Relaxed structures: In0.9375Al0.0625As0.875Sb0.125/In0.0625Al0.5Ga0.4375As0.4375Sb0.5625 on GaSb(001)

Each layer is strained to the substrate's lattice, and an alloy is one quasirandom cell.

Bulk In0.0625Al0.5Ga0.4375As0.4375Sb0.5625, strained in its (001) plane (8 Al, 7 As, 7 Ga, 1 In and 9 Sb atoms), relaxed in r2SCAN+rVV10:
32
Lattice="8.6394 0 0 0 8.6394 0 0 0 11.5907" pbc="T T T"
Ga 4.447 0.091 0.713
Ga 4.433 4.238 0.743
Ga 8.517 4.334 0.835
Al 8.487 8.63 0.823
Sb 2.187 4.369 2.145
Sb 2.194 8.583 2.146
As 6.433 0.029 2.238
As 6.443 4.295 2.233
Ga 6.385 6.474 3.54
Al 6.454 2.167 3.621
Ga 2.292 6.458 3.693
In 2.159 2.174 3.802
As 4.382 6.459 5.045
Sb 8.614 6.469 5.042
As 4.459 2.176 5.111
As 8.479 2.182 5.099
Al 4.365 8.63 6.346
Ga 4.43 4.323 6.439
Al 8.605 0.118 6.451
Al 8.504 4.212 6.522
Sb 2.2 0.036 7.917
Sb 2.188 4.289 7.913
As 6.441 4.28 7.92
Sb 6.448 0.017 7.953
Al 6.474 6.354 9.268
Al 6.365 2.264 9.404
Ga 2.164 6.475 9.413
Al 2.299 2.17 9.537
As 4.386 2.186 10.908
Sb 8.599 2.184 10.895
Sb 4.378 6.465 10.868
Sb 8.577 6.459 10.867

A superlattice of the two layers (11 Al, 34 As, 12 Ga, 25 In and 14 Sb atoms), relaxed in r2SCAN:
96
Lattice="8.6394 0 0 0 8.6394 0 0 0 35.7439" pbc="T T T"
In 4.365 4.337 0.735
In 4.357 8.625 0.704
In 8.605 0.048 0.776
In 8.594 4.277 0.839
As 2.179 0.01 2.227
As 2.194 4.314 2.279
As 6.461 8.624 2.279
As 6.441 4.333 2.369
In 2.196 2.14 3.804
In 6.446 2.115 3.812
In 2.184 6.504 3.797
In 6.451 6.525 3.847
As 8.633 2.141 5.288
As 0.001 6.504 5.306
As 4.327 2.035 5.377
As 4.313 6.602 5.404
Al 4.321 0.02 6.837
In 4.388 4.3 6.756
In 8.549 4.319 6.778
In 0.003 0.007 6.86
As 2.281 0.036 8.274
As 6.362 0.023 8.274
Sb 2.163 4.307 8.389
As 6.454 4.3 8.371
In 6.374 6.509 9.827
In 6.451 2.131 9.912
In 2.284 6.615 9.906
In 2.179 2.047 9.994
As 4.33 2.136 11.511
As 8.622 2.114 11.467
As 4.344 6.503 11.52
Sb 8.632 6.519 11.461
In 4.3 4.311 13.023
In 4.327 0.009 13.071
In 8.63 0.084 13.136
In 0.02 4.23 13.05
As 6.475 4.295 14.535
As 2.172 0.017 14.636
As 6.463 0.027 14.607
As 2.164 4.303 14.612
In 6.476 6.463 16.043
In 6.474 2.179 16.111
In 2.164 2.165 16.183
In 2.154 6.475 16.155
As 4.376 6.473 17.636
As 8.573 6.478 17.644
As 4.36 2.164 17.675
As 8.598 2.161 17.696
Ga 4.438 4.32 18.962
Ga 8.513 4.341 18.981
Ga 4.429 8.636 18.968
Al 8.506 8.617 18.973
Sb 2.171 4.394 20.333
As 6.463 0.009 20.423
As 6.462 4.311 20.422
Sb 2.168 8.555 20.368
Al 6.462 2.161 21.805
Ga 6.411 6.476 21.755
Ga 2.264 6.451 21.927
In 2.159 2.178 21.976
As 4.383 6.457 23.246
As 4.46 2.177 23.301
As 8.484 2.184 23.303
Sb 8.607 6.465 23.295
Al 4.365 8.633 24.554
Al 8.604 0.127 24.676
Ga 4.431 4.32 24.651
Al 8.503 4.202 24.75
Sb 2.203 0.037 26.141
Sb 2.192 4.284 26.141
As 6.439 4.274 26.145
Sb 6.443 0.017 26.174
Al 6.472 6.349 27.499
Al 6.366 2.261 27.633
Ga 2.168 6.475 27.645
Al 2.305 2.166 27.768
As 4.392 2.185 29.142
Sb 8.6 2.183 29.128
Sb 4.381 6.462 29.111
Sb 8.576 6.455 29.104
Ga 4.458 0.097 30.549
Ga 4.433 4.232 30.583
Al 8.479 8.632 30.649
Ga 8.52 4.328 30.673
Sb 2.189 4.355 31.999
Sb 2.191 8.597 31.959
As 6.438 0.037 32.089
As 6.444 4.284 32.081
Ga 6.38 6.47 33.39
Al 6.465 2.167 33.509
Ga 2.307 6.482 33.502
In 2.145 2.151 33.667
Sb 8.637 6.467 34.838
As 4.367 6.475 34.88
As 4.451 2.168 34.969
As 8.485 2.176 34.986
